Relaxed surfaces of La10Bi8O27 (P1)

Miller indices refer to the conventional cell with roughly a = 8.2 Å, b = 10.4 Å, c = 10.4 Å, alpha = 70.9°, beta = 78.6°, gamma = 78.6°. A slab's termination, or an adsorbate's site, needn't be the most stable one. Unless it was free, the lattice is the bulk crystal's, which may come from another functional.

A (010) slab (16 Bi, 20 La and 54 O atoms), relaxed in r2SCAN with the first 41 atoms held:
90
Lattice="8.222 0 0 -2.0625 10.2233 0 0 0 33.5114" pbc="T T F"
La 4.093 4.976 12.178
O -0.011 7.166 12.649
O 4.347 0.646 12.824
O 7.954 0.653 12.838
O 4.09 7.312 12.84
O 6.179 3.832 12.97
O 2.006 3.942 12.987
O 2.046 1.085 14.304
O 1.792 8.62 14.478
O 6.396 8.611 14.486
O 4.105 4.729 14.596
O -0.034 4.774 14.56
Bi -0.009 0.422 14.896
Bi 4.097 0.431 14.885
Bi 2.043 4.071 15.111
Bi 6.146 4.077 15.094
La -0.004 7.169 15.083
La 4.075 7.476 15.166
O 4.091 9.903 15.359
O 6.108 6.027 15.952
O 2.08 6.064 15.967
O -0.017 7.804 17.545
O 4.098 7.805 17.671
La 6.159 6.664 18.333
La 2.033 6.653 18.395
Bi 0.024 9.781 18.408
Bi 4.056 9.794 18.427
Bi 0.019 3.129 18.626
Bi 4.066 3.151 18.619
O 0.032 5.157 18.827
O 2.044 2.703 18.869
O 4.041 5.172 18.859
O 2.035 9.052 18.922
O 6.16 9.093 18.904
O 0.028 9.979 20.528
O -0.188 2.895 20.635
O 4.284 2.902 20.624
O 6.163 6.523 20.626
O 4.052 10.022 20.582
O 2.03 6.61 20.783
La 6.145 8.848 21.368
O -0.004 0.543 8.073
O 4.091 0.569 8.066
La 4.093 9.712 8.631
Bi 0.032 2.552 8.715
Bi 4.057 2.559 8.734
La -0.022 9.706 8.75
Bi 2.009 6.1 8.894
Bi 6.176 6.089 8.907
O 1.986 8.13 8.864
O 6.194 8.117 8.886
O 6.146 1.909 9.211
O -0.017 5.689 9.153
O 2.054 1.867 9.275
O 0.023 2.801 10.826
O 4.066 2.88 10.844
O 4.093 9.551 10.839
O 2.224 6.025 10.911
O 5.976 6.007 10.929
O -0.024 9.628 11.024
La 6.152 1.679 11.665
La 2.038 1.64 11.972
La -0.015 4.963 12.019
La 2.049 8.445 11.989
La 6.136 8.447 11.997
La -0.021 5.446 21.716
La 4.105 5.436 21.704
La 2.049 8.799 21.73
La 2.046 1.89 21.764
La 6.155 1.902 21.935
O 2.046 4.109 22.397
O -0.258 7.845 22.54
O 4.338 7.831 22.529
O 6.153 4.259 22.604
O 0.013 0.754 22.701
O 4.068 0.871 22.713
O 2.047 8.244 24.052
O 2.026 1.727 24.245
O 0.297 5.623 24.191
O 3.794 5.625 24.188
O 6.162 1.638 24.305
Bi -0.043 7.628 24.62
Bi 4.131 7.629 24.614
La 2.049 4.098 24.756
Bi -0.017 1.083 24.86
Bi 4.101 1.073 24.867
La 6.144 4.362 24.884
O 6.156 6.755 24.996
O 4.149 3.101 25.448
O -0.065 3.082 25.461

A (01-1) slab (16 Bi, 20 La and 54 O atoms), relaxed in r2SCAN with the first 43 atoms held:
90
Lattice="8.222 0 0 4.0995 16.4563 0 0 0 29.2115" pbc="T T F"
Bi 8.248 0.141 11.631
Bi 4.086 5.745 11.629
Bi 8.205 5.73 11.638
O 2.045 6.565 11.611
O 6.128 6.623 11.609
O 6.137 15.705 11.614
O 10.262 15.749 11.624
Bi 4.059 0.14 11.654
O 10.252 9.686 11.722
La 4.073 11.156 11.684
La 8.213 11.161 11.667
O 6.131 12.635 11.673
La 6.157 8.246 13.447
O 4.048 6.81 13.473
O 8.242 6.832 13.506
La 10.247 14.095 13.467
O 4.13 15.504 13.458
O 8.154 15.506 13.527
La 10.237 8.444 13.695
La 6.147 13.888 13.677
O 4.336 9.761 13.817
O 7.954 9.774 13.816
O 3.831 12.563 13.826
O 8.447 12.566 13.81
O 8.206 2.405 13.862
Bi 2.006 2.914 13.925
Bi 6.18 2.893 13.917
O 1.981 4.403 15.313
O 6.194 4.41 15.278
O 10.253 10.288 15.285
Bi 4.091 11.16 15.35
Bi 8.197 11.174 15.347
O 6.146 12.045 15.264
O 2.224 1.529 15.395
O 5.974 1.516 15.399
La 8.211 0.097 15.697
La 4.099 5.917 15.769
La 8.195 5.872 15.814
O 6.145 7.302 15.808
O 10.278 15.049 15.812
La 8.192 16.441 15.849
O 2.038 7.229 15.911
O 6.105 15.128 15.891
O 6.142 10.393 7.748
Bi 4.151 11.05 7.793
Bi 8.127 11.064 7.79
O 4.217 12.675 9.009
O 8.064 12.677 9.028
O 3.857 9.787 9.349
O 8.439 9.782 9.327
La 6.141 8.265 9.703
La 10.258 14.179 9.738
O 4.118 6.996 9.906
O 8.169 6.982 9.93
La 10.257 8.212 9.915
La 6.134 14.092 9.851
O 4.08 15.331 9.906
O 8.204 15.367 9.932
O 6.153 9.676 11.409
O 10.254 12.671 11.379
O 8.208 1.466 17.536
O 4.105 4.46 17.553
O 4.11 7.506 17.627
O 8.186 7.504 17.587
O 8.204 14.796 17.589
O 4.064 14.906 17.608
O 8.191 4.434 17.742
Bi 6.184 8.339 17.744
Bi 6.144 14.014 17.737
Bi 10.243 14.022 17.735
O 4.092 1.461 17.797
La 2.052 2.941 17.799
La 6.132 2.939 17.811
Bi 10.214 8.348 17.753
La 8.209 0.038 19.428
O 1.975 7.07 19.412
O 6.207 7.11 19.416
O 6.194 15.283 19.407
O 10.19 15.253 19.409
La 4.088 5.871 19.453
La 4.084 0.204 19.718
La 8.208 5.672 19.692
O 1.733 1.587 19.88
O 6.451 1.582 19.877
O 2.346 4.315 19.877
O 5.836 4.325 19.894
O 4.093 2.021 21.249
O 8.204 3.87 21.228
Bi 6.15 2.945 21.427
Bi 2.039 2.951 21.424
